Relaxed structures from a DFT study of atomic B adsorbed on Al/Ni-terminated NiAl(110)

They can include metastable forms and reference structures, such as a clean host or a free molecule. Learned potentials proposed many of the starting structures, and made any amorphous part.

A slab (Al32BNi32), relaxed in rev-vdW-DF2 with the first 32 atoms held:
65
Lattice="9.9787 0 0 -3.3262 9.408 0 0 0 20" pbc="T T F"
Ni 0 0 6
Al 2.495 0 6
Ni 4.989 0 6
Al 7.484 0 6
Al -0.832 2.352 6
Ni 1.663 2.352 6
Al 4.158 2.352 6
Ni 6.652 2.352 6
Ni -1.663 4.704 6
Al 0.832 4.704 6
Ni 3.326 4.704 6
Al 5.821 4.704 6
Al -2.495 7.056 6
Ni 0 7.056 6
Al 2.495 7.056 6
Ni 4.989 7.056 6
Al 0.832 1.176 8.037
Ni 3.326 1.176 8.037
Al 5.821 1.176 8.037
Ni 8.316 1.176 8.037
Ni 0 3.528 8.037
Al 2.495 3.528 8.037
Ni 4.989 3.528 8.037
Al 7.484 3.528 8.037
Al -0.832 5.88 8.037
Ni 1.663 5.88 8.037
Al 4.158 5.88 8.037
Ni 6.653 5.88 8.037
Ni -1.663 8.232 8.037
Al 0.832 8.232 8.037
Ni 3.326 8.232 8.037
Al 5.821 8.232 8.037
Al 7.501 0.023 10.035
Ni 1.675 2.339 10.021
Al -0.832 2.352 10.038
Al 4.158 2.352 10.048
Ni 6.64 2.364 10.021
Al 0.814 4.68 10.034
Al 5.805 4.715 10.039
Ni 8.3 4.711 10.021
Al -2.495 7.056 10.048
Ni -3.311 9.4 10.021
Al -0.816 9.397 10.039
Ni 3.314 4.721 10.06
Ni 0.021 7.051 10.06
Ni 4.969 7.061 10.06
Ni 1.675 9.39 10.06
Al 2.495 7.056 10.186
Ni 3.326 1.16 11.965
Ni 8.35 1.225 11.977
Ni -0.036 3.477 11.977
Ni 4.988 3.541 11.965
Ni 6.638 5.875 11.964
Ni -1.65 8.235 11.965
Ni 1.472 5.608 12.12
Ni 3.516 8.501 12.121
Al 0.84 1.17 12.174
Al 5.813 1.256 12.181
Al 2.503 3.447 12.181
Al 7.476 3.535 12.174
Al 4.201 5.849 12.211
Al -0.909 5.861 12.181
Al 0.789 8.264 12.211
Al 5.899 8.251 12.18
B 2.494 7.055 12.712

A slab (Al32BNi32), relaxed in rev-vdW-DF2 with the first 32 atoms held:
65
Lattice="9.9787 0 0 -3.3262 9.408 0 0 0 20" pbc="T T F"
Ni 0 0 6
Al 2.495 0 6
Ni 4.989 0 6
Al 7.484 0 6
Al -0.832 2.352 6
Ni 1.663 2.352 6
Al 4.158 2.352 6
Ni 6.652 2.352 6
Ni -1.663 4.704 6
Al 0.832 4.704 6
Ni 3.326 4.704 6
Al 5.821 4.704 6
Al -2.495 7.056 6
Ni 0 7.056 6
Al 2.495 7.056 6
Ni 4.989 7.056 6
Al 0.832 1.176 8.037
Ni 3.326 1.176 8.037
Al 5.821 1.176 8.037
Ni 8.316 1.176 8.037
Ni 0 3.528 8.037
Al 2.495 3.528 8.037
Ni 4.989 3.528 8.037
Al 7.484 3.528 8.037
Al -0.832 5.88 8.037
Ni 1.663 5.88 8.037
Al 4.158 5.88 8.037
Ni 6.653 5.88 8.037
Ni -1.663 8.232 8.037
Al 0.832 8.232 8.037
Ni 3.326 8.232 8.037
Al 5.821 8.232 8.037
Al 2.531 0.012 10.03
Ni 0.04 0.057 10.004
Al 4.159 2.313 10.03
Al -0.833 2.39 10.03
Ni 1.663 2.352 10.005
Ni 6.652 2.352 10.048
Ni 3.286 4.647 10.004
Al 0.795 4.692 10.031
Ni 8.269 4.737 10.044
Ni 0 7.056 10.049
Ni 1.709 9.375 10.044
Al 5.79 4.714 10.107
Al 2.514 7.031 10.106
Ni 4.989 7.056 10.06
Al 7.465 7.081 10.107
Al 4.188 9.398 10.106
Ni 3.384 1.135 11.979
Ni 8.353 1.337 11.965
Ni 4.951 3.367 11.965
Ni -0.058 3.568 11.979
Ni 1.524 5.79 11.965
Ni -1.524 8.322 11.965
Ni 6.466 6.012 12.111
Ni 3.513 8.1 12.111
Al 5.878 1.103 12.165
Al 0.901 1.275 12.182
Al 2.425 3.429 12.183
Al 7.427 3.602 12.165
Al 3.916 5.538 12.164
Al -0.92 5.909 12.165
Al 0.92 8.203 12.165
Al 6.063 8.574 12.163
B 4.989 7.056 12.924
